Relaxed structures: P21/c MoO2(10-1) on Pca21 HfO2(210)

2 cells of MoO2(10-1) on 1 of HfO2(210), with [010] along [001]; the film is strained by +3.5% and +1.5% in the plane and −3.4% along its normal. The learned potential PET-MAD placed the film on the substrate, for up to three pairs of terminations. DFT then relaxed up to 6 Å on each side of the interface, with the rest of the substrate held and the rest of the film rigid, and the same atoms of each slab alone.

The interface (32 Hf, 20 Mo and 104 O atoms), relaxed in r2SCAN+rVV10:
156
Lattice="5.0371 0 0 0 11.3077 0 0 0 44.8" pbc="T T F"
O 1.145 0.818 7.114
O 0.89 6.325 7.115
Hf 0.137 10.591 7.785
Hf 2.059 5.002 7.941
O 1.354 8.991 7.898
O 0.923 3.382 8.082
O 3.919 8.879 8.055
O 3.427 3.358 8.161
O 3.421 0.025 8.472
Hf 2.258 1.742 8.504
Hf 0.121 7.396 8.624
O 3.447 6.15 8.829
Hf 2.619 9.496 9.491
O 0.978 5.498 9.634
O 0.901 10.839 9.593
Hf 4.829 3.634 9.777
O 1.148 2.039 10.205
O 1.318 8.009 10.328
O 3.681 1.97 10.403
O 3.848 7.971 10.515
O 3.191 4.414 10.822
Hf 2.591 6.344 10.852
O 3.268 10.613 11.127
Hf 4.982 0.486 11.175
O 0.644 3.852 11.842
Hf 2.443 2.752 11.91
Hf 0.015 8.207 12.195
O 0.719 10.094 12.203
O 1.261 6.49 12.51
O 1.261 1.196 12.698
O 3.779 6.416 12.651
O 3.779 1.123 12.839
O 3.213 8.821 13.118
Hf 2.522 10.729 13.143
Hf 0.003 4.918 13.446
O 3.213 3.809 13.453
Hf 2.522 7.142 14.219
O 0.694 8.252 14.213
Hf 0.003 1.331 14.522
O 0.694 3.239 14.547
O 1.261 10.938 14.826
O 1.261 5.644 15.014
O 3.779 10.864 14.967
O 3.779 5.571 15.155
O 3.213 1.961 15.435
Hf 2.522 3.869 15.459
O 3.213 8.257 15.769
Hf 0.003 9.366 15.762
Hf 2.522 0.283 16.536
O 0.694 1.392 16.529
Hf 0.003 5.779 16.838
O 0.694 7.687 16.863
O 1.261 4.078 17.142
O 3.779 4.004 17.284
O 1.261 10.092 17.33
O 3.779 10.018 17.471
O 3.213 6.409 17.751
Hf 2.522 8.317 17.775
O 3.213 1.397 18.085
Hf 0.003 2.506 18.078
O 0.694 5.839 18.845
Hf 2.522 4.73 18.852
O 0.694 0.827 19.179
Hf 0.003 10.227 19.154
O 1.261 8.525 19.458
O 1.261 3.232 19.646
O 3.779 8.452 19.6
O 3.775 3.066 19.941
Hf 2.461 1.429 20.091
O 3.37 10.93 20.268
O 3.266 5.776 20.4
Hf 0.012 6.95 20.378
O 0.862 10.347 21.13
Hf 2.564 9.196 21.325
O 0.782 5.197 21.351
O 1.178 1.622 21.618
Hf 0.056 3.297 21.565
O 1.343 7.642 21.755
Hf 2.418 5.873 22.334
O 3.832 7.463 22.322
O 3.868 1.76 22.557
Hf 0.161 0.102 22.699
O 3.728 4.372 22.904
O 3.587 10.101 22.915
O 1.246 3.577 23.396
O 1.146 9.575 23.597
O 1.59 0.703 23.941
O 1.221 6.331 23.867
Hf 5.035 7.993 23.991
Hf 2.692 2.363 24.238
Hf 0.006 4.793 24.491
Hf 2.549 10.411 24.862
O 3.829 0.724 25.25
O 4.065 6.46 25.208
O 3.949 9.079 25.431
O 3.868 3.441 25.507
O 1.139 7.889 25.905
O 1.247 2.201 25.966
O 0.99 4.872 26.224
O 1.093 10.56 26.228
Mo 0.032 0.876 26.914
Mo 0.006 6.558 26.984
Mo 0.107 3.299 27.141
Mo 0.081 9 27.111
O 3.984 10.625 27.847
O 4.023 4.972 27.925
O 3.916 2.024 28.053
O 3.917 7.729 28.086
O 1.387 0.706 28.303
O 1.413 6.363 28.294
O 1.524 3.413 28.47
O 1.509 9.079 28.451
Mo 2.588 5.059 29.268
Mo 2.567 10.71 29.268
Mo 2.499 1.879 29.445
Mo 2.494 7.545 29.454
O 3.517 3.506 30.313
O 3.514 9.169 30.312
O 3.634 0.575 30.458
O 3.623 6.24 30.473
O 1.1 4.891 30.589
O 1.11 10.542 30.594
O 0.99 1.968 30.757
O 0.981 7.627 30.751
Mo 5.016 3.589 31.607
Mo 5.016 9.243 31.607
Mo 0.062 0.424 31.778
Mo 0.062 6.077 31.778
O 4.098 2.04 32.678
O 4.098 7.694 32.678
O 4.005 4.787 32.839
O 4.005 10.441 32.839
O 1.454 3.433 32.929
O 1.454 9.087 32.929
O 1.588 0.521 33.086
O 1.588 6.175 33.086
Mo 2.58 2.131 33.939
Mo 2.58 7.785 33.939
Mo 2.525 4.629 34.063
Mo 2.525 10.283 34.063
O 3.523 0.603 35.058
O 3.523 6.256 35.058
O 3.586 3.324 35.2
O 3.586 8.978 35.2
O 1.142 1.971 35.361
O 1.142 7.625 35.361
O 1.093 4.755 35.51
O 1.093 10.409 35.51
Mo 4.975 0.609 36.237
Mo 4.975 6.263 36.237
Mo 5.031 3.246 36.38
Mo 5.031 8.9 36.38
O 4.532 4.805 37.408
O 4.532 10.459 37.408
O 4.987 1.865 37.683
O 4.987 7.518 37.683

The strained slab of P21/c MoO2(10-1) alone (20 Mo and 40 O atoms), relaxed in r2SCAN+rVV10:
60
Lattice="5.0371 0 0 0 11.3077 0 0 0 25.6" pbc="T T F"
O 0.27 2.145 6.891
O 0.357 4.878 6.924
O 0.273 7.801 6.892
O 0.366 10.531 6.928
Mo 0.024 0.703 8.129
Mo 0.023 6.354 8.13
Mo 0.074 3.496 8.266
Mo 0.075 9.146 8.267
O 3.904 4.942 8.95
O 3.905 10.596 8.947
O 3.88 2.077 8.979
O 3.879 7.729 8.979
O 1.427 0.699 9.317
O 1.428 6.352 9.316
O 1.545 3.489 9.432
O 1.545 9.142 9.433
Mo 2.537 5.092 10.438
Mo 2.537 10.746 10.437
Mo 2.501 1.913 10.532
Mo 2.501 7.566 10.533
O 3.513 3.523 11.39
O 3.514 9.177 11.389
O 3.639 0.642 11.55
O 3.638 6.296 11.551
O 1.103 4.915 11.691
O 1.103 10.569 11.691
O 0.996 2.004 11.812
O 0.996 7.657 11.812
Mo 5.013 3.622 12.713
Mo 5.013 9.276 12.713
Mo 0.059 0.457 12.884
Mo 0.059 6.111 12.884
O 4.095 2.073 13.784
O 4.095 7.727 13.784
O 4.002 4.821 13.945
O 4.002 10.474 13.945
O 1.451 3.467 14.036
O 1.451 9.121 14.036
O 1.585 0.554 14.193
O 1.585 6.208 14.193
Mo 2.577 2.165 15.045
Mo 2.577 7.819 15.045
Mo 2.522 4.662 15.169
Mo 2.522 10.316 15.169
O 3.52 0.636 16.164
O 3.52 6.29 16.164
O 3.583 3.358 16.307
O 3.583 9.011 16.307
O 1.139 2.004 16.467
O 1.139 7.658 16.467
O 1.09 4.789 16.616
O 1.09 10.443 16.616
Mo 4.972 0.643 17.343
Mo 4.972 6.297 17.343
Mo 5.028 3.28 17.486
Mo 5.028 8.934 17.486
O 4.529 4.838 18.514
O 4.529 10.492 18.514
O 4.984 1.898 18.79
O 4.984 7.552 18.79
